Relaxed crystal structures

InSi23 (Pm-3n), relaxed in r2SCAN:
{"group": "Pm-3n", "cell": {"a": 10.21}, "sites": [["In", "2a", 0, 0, 0], ["Si", "6c", 0.25, 0, 0.5], ["Si", "16i", 0.1836, 0.1836, 0.1836], ["Si", "24k", 0, 0.3083, 0.1173]]}

YThSi2 (C2/c), relaxed in r2SCAN:
{"group": "C2/c", "cell": {"a": 7.962, "b": 8.646, "c": 10.778, "beta": 90.15}, "sites": [["Th", "8f", 0.875, 0.1248, 0.1089], ["Y", "8f", 0.3752, 0.1253, 0.1102], ["Si", "8f", 0.1256, 0.8737, 0.1765], ["Si", "8f", 0.6246, 0.8763, 0.1734]]}

CaThSi2 (C2/c), relaxed in r2SCAN:
{"group": "C2/c", "cell": {"a": 7.914, "b": 8.927, "c": 10.864, "beta": 90.15}, "sites": [["Th", "8f", 0.8758, 0.126, 0.1115], ["Ca", "8f", 0.3756, 0.1264, 0.1079], ["Si", "8f", 0.1242, 0.8756, 0.1704], ["Si", "8f", 0.6271, 0.8768, 0.1839]]}

LuThSi2 (C2/c), relaxed in r2SCAN:
{"group": "C2/c", "cell": {"a": 7.888, "b": 8.51, "c": 10.646, "beta": 90.27}, "sites": [["Th", "8f", 0.8749, 0.1247, 0.1074], ["Lu", "8f", 0.3755, 0.1252, 0.1114], ["Si", "8f", 0.1263, 0.8728, 0.1781], ["Si", "8f", 0.6239, 0.8767, 0.1699]]}

YThSi2 (Pmma), relaxed in r2SCAN:
{"group": "Pmma", "cell": {"a": 3.962, "b": 4.361, "c": 10.755}, "sites": [["Y", "2e", 0.25, 0, 0.1389], ["Si", "2f", 0.25, 0.5, 0.9265], ["Th", "2f", 0.25, 0.5, 0.64], ["Si", "2e", 0.25, 0, 0.4224]]}

YThSi2 (P21/m), relaxed in r2SCAN:
{"group": "P2_1/m", "cell": {"a": 8.023, "b": 3.937, "c": 5.857, "beta": 90.49}, "sites": [["Th", "2e", 0.179, 0.25, 0.117], ["Y", "2e", 0.6782, 0.25, 0.3793], ["Si", "2e", 0.0402, 0.25, 0.621], ["Si", "2e", 0.5358, 0.25, 0.8728]]}

YThSi2 (Cmcm), relaxed in r2SCAN:
{"group": "Cmcm", "cell": {"a": 4.298, "b": 13.433, "c": 6.358}, "sites": [["Y", "4c", 0, 0.0487, 0.25], ["Th", "4c", 0, 0.7747, 0.25], ["Si", "8f", 0, 0.4082, 0.0555]]}
